Relaxed surfaces of TaNiGe (Pnma)

Miller indices refer to the conventional cell with roughly a = 6.2 Å, b = 3.7 Å, c = 7.2 Å. A slab's termination, or an adsorbate's site, needn't be the most stable one. Unless it was free, the lattice is the bulk crystal's, which may come from another functional.

A (210) slab (20 Ge, 20 Ni and 20 Ta atoms), relaxed in r2SCAN:
60
Lattice="7.1506 0 0 0 9.7636 0 0 0 26.0514" pbc="T T F"
Ge 4.441 0.32 7.383
Ge 6.285 5.202 7.383
Ta 5.723 2.629 7.93
Ta 5.003 7.511 7.93
Ni 4.022 4.692 8.206
Ni 6.704 9.574 8.206
Ni 3.182 2.153 8.41
Ni 0.394 7.035 8.41
Ge 0.918 1.673 8.544
Ge 2.658 6.554 8.544
Ta 1.267 4.284 8.785
Ta 2.308 9.166 8.785
Ge 4.388 3.267 10.034
Ge 6.338 8.149 10.034
Ta 4.854 0.61 10.107
Ta 5.872 5.491 10.107
Ni 6.716 2.673 10.417
Ni 4.01 7.555 10.417
Ni 0.495 0.197 10.709
Ni 3.08 5.079 10.709
Ta 2.243 2.182 11.084
Ta 1.332 7.064 11.084
Ge 0.82 4.444 11.359
Ge 2.755 9.326 11.359
Ge 6.296 1.287 12.302
Ge 4.43 6.169 12.302
Ta 4.833 3.547 12.583
Ta 5.893 8.428 12.583
Ni 4.06 0.785 12.861
Ni 6.666 5.667 12.861
Ni 0.485 2.958 13.19
Ni 3.091 7.84 13.19
Ta 1.258 0.197 13.468
Ta 2.318 5.079 13.468
Ge 2.721 2.456 13.75
Ge 0.854 7.338 13.75
Ge 6.331 4.181 14.693
Ge 4.395 9.063 14.693
Ta 5.819 1.562 14.968
Ta 4.907 6.443 14.968
Ni 4.071 3.546 15.343
Ni 6.655 8.428 15.343
Ni 3.141 1.071 15.635
Ni 0.435 5.952 15.635
Ta 1.279 3.134 15.944
Ta 2.297 8.016 15.944
Ge 0.813 0.476 16.017
Ge 2.763 5.358 16.017
Ta 5.884 4.341 17.266
Ta 4.842 9.223 17.266
Ge 4.493 2.071 17.508
Ge 6.233 6.953 17.508
Ni 6.757 1.591 17.641
Ni 3.969 6.472 17.641
Ni 3.129 3.933 17.846
Ni 0.447 8.815 17.846
Ta 2.147 1.114 18.121
Ta 1.428 5.996 18.121
Ge 0.866 3.424 18.668
Ge 2.71 8.305 18.668

A (112) slab (20 Ge, 20 Ni and 20 Ta atoms), relaxed in r2SCAN:
60
Lattice="7.2952 0 0 -3.4474 9.616 0 0 0 25.734" pbc="T T F"
Ge 2.206 4.692 7.428
Ge -0.777 7.238 7.366
Ni 0.585 9.127 7.751
Ni 1.152 2.572 7.89
Ta 5.999 1.7 8.149
Ta 4.137 6.406 8.06
Ni 4.439 3.819 8.228
Ge 2.848 8.683 8.241
Ge 3.348 1.735 8.277
Ta -0.346 4.705 8.436
Ni 1.386 6.76 8.55
Ta -1.968 9.482 8.463
Ni -1.088 7.165 9.775
Ge 0.336 2.61 10.005
Ta 2.339 4.449 10.152
Ge 4.947 5.18 10.167
Ta 0.791 9.235 10.17
Ni 6.883 0.381 10.341
Ni 2.423 1.637 10.58
Ta 4.976 2.511 10.608
Ta 3.456 7.337 10.689
Ge 0.908 6.591 10.88
Ni -0.303 4.596 11.123
Ge -1.76 9.083 11.064
Ge 5.651 0.503 12.314
Ni 4.174 5.01 12.298
Ge 2.962 3.055 12.395
Ta 0.406 2.264 12.628
Ta -1.168 7.004 12.61
Ni 1.513 7.948 12.728
Ni -3.036 9.135 13.006
Ta 3.092 0.463 13.124
Ta 1.518 5.203 13.106
Ge -1.038 4.412 13.339
Ni 5.046 2.457 13.436
Ge 3.568 6.964 13.42
Ni 2.227 2.871 14.611
Ge 0.237 7.999 14.67
Ge 1.016 0.876 14.854
Ta 5.763 0.13 15.045
Ta 4.243 4.956 15.126
Ni -0.499 5.83 15.154
Ni 2.336 7.086 15.393
Ge 4.272 2.287 15.567
Ta -0.415 3.018 15.582
Ta -2.315 7.847 15.564
Ge 1.588 4.856 15.729
Ni 3.012 0.302 15.959
Ni 0.538 0.706 17.184
Ta 2.27 2.762 17.298
Ta 0.445 7.601 17.271
Ni 4.78 3.648 17.506
Ge -1.424 5.732 17.457
Ge 2.924 8.4 17.493
Ta 3.22 5.766 17.585
Ta 5.083 1.061 17.674
Ni 0.772 4.894 17.844
Ni -2.108 7.955 17.983
Ge -0.282 2.775 18.306
Ge 2.701 0.229 18.368

A (101) slab (12 Ge, 12 Ni and 12 Ta atoms), relaxed in r2SCAN:
36
Lattice="3.7464 0 0 0 9.5034 0 0 0 28.1834" pbc="T T F"
Ge 2.81 6.692 7.462
Ni 0.937 2.332 7.73
Ni 0.937 5.495 8.189
Ge 2.81 0.877 8.309
Ta 2.81 3.712 8.617
Ta 0.937 8.333 8.563
Ta 0.937 1.76 10.217
Ta 2.81 6.447 10.153
Ge 0.937 4.491 10.359
Ni 2.81 9.255 10.46
Ge 0.937 8.091 11.221
Ni 2.81 3.587 11.327
Ge 2.81 1.425 12.196
Ni 0.937 5.939 12.202
Ni 0.937 0.273 12.903
Ge 2.81 5.031 13.239
Ta 2.81 7.745 13.192
Ta 0.937 3.052 13.323
Ta 2.81 1.071 14.861
Ge 0.937 8.596 14.944
Ta 0.937 5.882 14.992
Ni 2.81 3.85 15.281
Ge 0.937 2.698 15.987
Ni 2.81 7.687 15.982
Ni 0.937 0.536 16.856
Ge 2.81 5.535 16.962
Ni 0.937 4.372 17.723
Ge 2.81 9.135 17.825
Ta 2.81 2.363 17.966
Ta 0.937 7.18 18.03
Ta 0.937 0.411 19.567
Ta 2.81 5.293 19.62
Ge 0.937 3.246 19.874
Ni 2.81 8.132 19.994
Ni 2.81 1.792 20.454
Ge 0.937 6.935 20.722

A (013) slab (24 Ge, 24 Ni and 24 Ta atoms), relaxed in r2SCAN:
72
Lattice="6.2598 0 0 0 13.321 0 0 0 25.8435" pbc="T T F"
Ge 1.569 3.397 7.424
Ge 1.561 10.057 7.424
Ta 6.232 1.287 7.81
Ge 4.844 5.963 7.795
Ta 3.158 7.948 7.81
Ge 4.546 12.624 7.795
Ni 0.936 5.605 8.004
Ni 2.193 12.265 8.004
Ni 5.493 3.687 8.067
Ni 3.896 10.347 8.067
Ta 3.28 1.618 8.419
Ta 6.109 8.278 8.419
Ta 3.084 4.563 9.335
Ta 0.046 11.223 9.335
Ge 1.355 0.31 9.737
Ge 1.775 6.971 9.737
Ni 1.035 2.678 9.771
Ni 2.094 9.339 9.771
Ni 5.214 0.419 9.976
Ni 4.176 7.08 9.976
Ge 4.935 2.782 10.114
Ge 4.455 9.442 10.114
Ta 6.134 5.192 10.324
Ta 3.255 11.852 10.324
Ta 3.042 1.462 11.45
Ta 0.088 8.122 11.45
Ge 1.779 3.845 11.682
Ge 1.351 10.505 11.682
Ni 2.117 6.128 11.85
Ni 1.013 12.789 11.85
Ni 4.119 3.995 12
Ni 5.271 10.656 12
Ge 4.479 6.301 12.139
Ge 4.911 12.962 12.139
Ta 6.157 2.043 12.37
Ta 3.233 8.704 12.37
Ta 0.103 4.956 13.474
Ta 3.027 11.616 13.474
Ge 1.781 0.698 13.705
Ge 1.349 7.359 13.705
Ni 2.141 3.004 13.844
Ni 0.989 9.664 13.844
Ni 4.143 0.871 13.993
Ni 5.247 7.532 13.993
Ge 4.481 3.154 14.161
Ge 4.909 9.815 14.161
Ta 3.218 5.538 14.394
Ta 6.172 12.198 14.394
Ta 0.125 1.808 15.52
Ta 3.005 8.468 15.52
Ge 1.325 4.218 15.729
Ge 1.805 10.878 15.729
Ni 1.046 6.58 15.868
Ni 2.084 13.24 15.868
Ge 4.484 0.029 16.106
Ni 5.224 4.321 16.072
Ge 4.905 6.689 16.106
Ni 4.165 10.982 16.072
Ta 3.175 2.436 16.508
Ta 6.214 9.097 16.508
Ta 2.98 5.381 17.424
Ta 0.15 12.042 17.424
Ni 5.323 1.395 17.84
Ni 0.766 3.312 17.776
Ni 4.066 8.055 17.84
Ni 2.363 9.973 17.776
Ge 1.416 1.036 18.049
Ta 0.028 5.712 18.033
Ge 1.714 7.697 18.049
Ta 3.102 12.373 18.033
Ge 4.691 3.602 18.42
Ge 4.699 10.263 18.42
